Relaxed structures: Fd-3m YIr2(100) on Fm-3m ScB12(100)

1 cell of YIr2(100) on 1 of ScB12(100), with [01-1] along [011]; the film is strained by −1.5% and −1.5% in the plane and +1.9% along its normal. The learned potential PET-MAD placed the film on the substrate, for up to three pairs of terminations. DFT then relaxed up to 6 Å on each side of the interface, with the rest of the substrate held and the rest of the film rigid, and the same atoms of each slab alone.

The interface (36 B, 14 Ir, 3 Sc and 7 Y atoms), relaxed in r2SCAN+rVV10:
60
Lattice="5.2314 0 0 0 5.2314 0 0 0 38.4" pbc="T T F"
B 3.696 0.286 7.59
B 4.945 1.535 7.587
B 2.063 0.079 7.847
B 5.152 3.167 7.85
Sc 2.68 2.552 7.961
B 1.001 4.228 8.685
B 0.927 0.909 8.796
B 4.325 4.305 8.801
B 4.422 0.813 9.075
B 1.754 3.478 10.038
B 1.762 1.708 10.092
B 3.523 3.47 10.094
B 3.551 1.68 10.246
B 0.877 2.649 11.344
B 2.581 4.354 11.346
B 2.554 0.813 11.383
B 4.418 2.675 11.383
Sc 0.005 5.222 11.37
B 1.73 1.73 12.615
B 3.502 1.73 12.615
B 1.73 3.502 12.615
B 3.502 3.502 12.615
B 0.911 0.92 13.844
B 4.386 0.855 13.753
B 0.883 4.348 13.82
B 4.332 4.337 13.816
Sc 2.624 2.581 14.91
B 1.837 0.024 15.028
B 3.531 0.014 15.097
B 5.14 1.777 15.075
B 5.143 3.475 15.082
B 1.085 4.215 16.19
B 0.769 0.74 16.328
B 4.244 1.016 16.389
B 4.585 4.556 16.509
B 2.16 3.332 17.285
B 1.656 1.69 17.386
B 3.384 2.021 17.538
B 3.736 3.699 17.808
Y 0.623 4.957 18.687
Ir 1.861 2.286 19.335
Ir 4.456 2.549 19.536
Y 3.271 5.065 20.574
Ir 0.665 1.103 21.37
Ir 0.754 3.693 21.409
Y 3.309 2.449 22.382
Ir 4.624 5.036 23.323
Ir 1.974 5.073 23.344
Y 0.694 2.427 24.272
Ir 3.31 1.119 25.229
Ir 3.31 3.735 25.228
Y 0.698 5.042 26.21
Ir 2.031 2.427 27.169
Ir 4.595 2.428 27.162
Y 3.316 5.043 28.163
Ir 0.697 1.142 29.036
Ir 0.696 3.7 29.05
Y 3.319 2.429 30.232
Ir 2.04 5.042 30.821
Ir 4.588 5.04 30.839

The slab of Fm-3m ScB12(100) alone (36 B and 3 Sc atoms), relaxed in r2SCAN+rVV10:
39
Lattice="5.2314 0 0 0 5.2314 0 0 0 23.04" pbc="T T F"
B 3.696 0.286 6.655
B 4.945 1.535 6.651
B 2.063 0.079 6.911
B 5.152 3.167 6.914
Sc 2.68 2.552 7.025
B 1.001 4.228 7.75
B 0.927 0.909 7.86
B 4.325 4.305 7.865
B 4.422 0.813 8.139
B 1.754 3.478 9.102
B 1.762 1.708 9.156
B 3.523 3.47 9.158
B 3.551 1.68 9.311
B 2.554 0.813 10.447
B 0.877 2.649 10.409
B 4.418 2.675 10.447
B 2.581 4.354 10.41
Sc 0.005 5.222 10.434
B 1.73 1.73 11.679
B 3.502 1.73 11.679
B 1.73 3.502 11.679
B 3.502 3.502 11.679
B 0.847 0.861 12.846
B 4.314 0.913 12.911
B 0.906 4.322 12.917
B 4.358 4.373 12.865
Sc 2.599 2.622 13.891
B 1.745 0.014 14.162
B 3.452 0.028 14.158
B 5.228 1.757 14.163
B 0.011 3.464 14.156
B 1.015 1.029 15.407
B 4.181 4.194 15.364
B 4.566 0.646 15.572
B 0.63 4.581 15.573
B 3.574 1.619 16.379
B 2.008 2.026 16.407
B 3.18 3.198 16.357
B 1.602 3.591 16.384

The strained slab of Fd-3m YIr2(100) alone (14 Ir and 7 Y atoms), relaxed in r2SCAN+rVV10:
21
Lattice="5.2314 0 0 0 5.2314 0 0 0 25.6" pbc="T T F"
Y 0.708 5.03 6.697
Ir 2.081 2.418 7.582
Ir 4.565 2.419 7.583
Y 3.324 5.033 8.652
Ir 0.707 1.11 9.415
Ir 0.708 3.721 9.418
Y 3.323 2.418 10.464
Ir 2.01 5.034 11.38
Ir 4.638 5.034 11.38
Y 0.708 2.418 12.336
Ir 3.323 1.11 13.293
Ir 3.323 3.726 13.292
Y 0.712 5.032 14.274
Ir 2.044 2.418 15.233
Ir 4.609 2.418 15.226
Y 3.33 5.033 16.227
Ir 0.71 1.133 17.1
Ir 0.709 3.69 17.114
Y 3.333 2.42 18.296
Ir 2.053 5.033 18.886
Ir 4.602 5.031 18.903

The interface (36 B, 14 Ir, 3 Sc and 7 Y atoms), relaxed in r2SCAN+rVV10:
60
Lattice="5.2314 0 0 0 5.2314 0 0 0 38.4" pbc="T T F"
B 3.696 0.286 7.596
B 4.945 1.535 7.592
B 2.063 0.079 7.852
B 5.152 3.167 7.855
Sc 2.68 2.552 7.966
B 1.001 4.228 8.691
B 0.927 0.909 8.801
B 4.325 4.305 8.806
B 4.422 0.813 9.08
B 1.754 3.478 10.043
B 1.762 1.708 10.097
B 3.523 3.47 10.099
B 3.551 1.68 10.252
B 0.877 2.649 11.35
B 2.554 0.813 11.389
B 4.418 2.675 11.388
B 2.581 4.354 11.351
Sc 0.005 5.222 11.375
B 1.73 1.73 12.62
B 3.502 1.73 12.62
B 1.73 3.502 12.62
B 3.502 3.502 12.62
B 0.877 0.912 13.835
B 4.365 0.896 13.802
B 0.879 4.332 13.838
B 4.358 4.341 13.809
Sc 2.634 2.631 14.855
B 1.781 0.01 15.056
B 3.483 0.013 15.052
B 5.175 1.764 15.154
B 5.181 3.471 15.155
B 1.01 0.947 16.41
B 1.014 4.289 16.408
B 4.157 0.897 16.466
B 4.156 4.339 16.459
B 2.624 1.732 17.058
B 2.625 3.503 17.056
Ir 0.039 5.229 18.156
B 1.31 1.716 18.281
B 1.313 3.51 18.289
Ir 2.683 0.001 18.547
Y 4.047 2.615 19.198
Ir 1.291 1.323 20.429
Ir 1.29 3.909 20.428
Y 3.909 0 21.261
Ir 2.592 2.618 22.283
Ir 5.161 2.616 22.299
Y 1.268 0.001 23.254
Ir 3.859 1.309 24.224
Ir 3.859 3.924 24.225
Y 1.244 2.616 25.183
Ir 2.545 0 26.155
Ir 5.173 0.004 26.152
Y 3.86 2.616 27.051
Ir 1.247 1.311 28.098
Ir 1.245 3.914 28.091
Y 3.861 5.231 28.877
Ir 2.628 2.618 29.962
Ir 5.093 2.613 29.966
Y 1.241 5.226 30.826

The strained slab of Fd-3m YIr2(100) alone (14 Ir and 7 Y atoms), relaxed in r2SCAN+rVV10:
21
Lattice="5.2314 0 0 0 5.2314 0 0 0 25.6" pbc="T T F"
Ir 2.582 5.223 6.717
Ir 5.144 5.223 6.712
Y 3.864 2.607 7.299
Ir 1.248 1.316 8.515
Ir 1.248 3.898 8.514
Y 3.864 5.223 9.356
Ir 2.602 2.608 10.341
Ir 5.126 2.607 10.342
Y 1.249 5.223 11.299
Ir 3.864 1.299 12.302
Ir 3.864 3.914 12.304
Y 1.249 2.607 13.261
Ir 2.551 5.221 14.234
Ir 5.179 5.225 14.231
Y 3.865 2.606 15.13
Ir 1.253 1.301 16.176
Ir 1.25 3.904 16.169
Y 3.867 5.221 16.955
Ir 2.633 2.607 18.041
Ir 5.099 2.603 18.045
Y 1.246 5.216 18.904

The interface (36 B, 14 Ir, 3 Sc and 7 Y atoms), relaxed in r2SCAN+rVV10:
60
Lattice="5.2314 0 0 0 5.2314 0 0 0 38.4" pbc="T T F"
B 3.696 0.286 7.561
B 4.945 1.535 7.557
B 2.063 0.079 7.817
B 5.152 3.167 7.82
Sc 2.68 2.552 7.931
B 1.001 4.228 8.656
B 0.927 0.909 8.766
B 4.325 4.305 8.771
B 4.422 0.813 9.045
B 1.754 3.478 10.008
B 1.762 1.708 10.062
B 3.523 3.47 10.064
B 3.551 1.68 10.217
B 0.877 2.649 11.315
B 2.581 4.354 11.316
Sc 0.005 5.222 11.34
B 2.554 0.813 11.353
B 4.418 2.675 11.353
B 1.73 1.73 12.585
B 3.502 1.73 12.585
B 1.73 3.502 12.585
B 3.502 3.502 12.585
B 0.896 0.918 13.796
B 4.353 0.876 13.778
B 4.314 4.333 13.794
B 0.857 4.377 13.755
Sc 2.602 2.647 14.906
B 0.014 1.79 15.035
B 5.229 3.475 15.035
B 3.439 5.196 15.033
B 1.748 0.031 15.055
B 4.154 1.029 16.199
B 1.012 4.24 16.261
B 0.645 0.752 16.431
B 4.533 4.518 16.416
B 3.233 1.977 17.365
B 1.989 3.329 17.406
B 1.439 1.691 17.646
B 3.704 3.574 17.618
Ir 2.82 0.126 18.318
Y 0.213 4.914 18.937
Ir 4.024 2.432 19.564
Ir 1.447 2.201 19.748
Y 2.774 4.867 20.958
Ir 0.127 3.593 21.628
Ir 0.132 0.994 21.677
Y 2.758 2.268 22.709
Ir 1.405 4.91 23.619
Ir 4.064 4.868 23.644
Y 0.118 2.269 24.571
Ir 2.734 0.961 25.528
Ir 2.734 3.577 25.526
Y 0.088 4.883 26.483
Ir 1.443 2.263 27.485
Ir 4.033 2.265 27.462
Y 2.638 4.88 28.379
Ir 0.062 0.929 29.31
Ir 0.062 3.595 29.318
Y 2.609 2.262 30.358
Ir 3.719 4.874 30.9

The strained slab of Fd-3m YIr2(100) alone (14 Ir and 7 Y atoms), relaxed in r2SCAN+rVV10:
21
Lattice="5.2314 0 0 0 5.2314 0 0 0 25.92" pbc="T T F"
Ir 2.932 0.502 6.655
Y 0.312 4.582 7.158
Ir 1.645 2.055 8.239
Ir 4.214 2.055 8.243
Y 2.928 4.618 9.135
Ir 0.315 0.772 10.057
Ir 0.311 3.437 10.059
Y 2.929 2.068 11.043
Ir 1.621 4.722 12.018
Ir 4.237 4.721 12.013
Y 0.317 2.105 12.961
Ir 2.933 0.796 13.918
Ir 2.933 3.413 13.916
Y 0.287 4.718 14.873
Ir 1.642 2.099 15.875
Ir 4.231 2.101 15.852
Y 2.837 4.716 16.769
Ir 0.261 0.764 17.7
Ir 0.261 3.43 17.708
Y 2.808 2.098 18.748
Ir 3.918 4.71 19.29
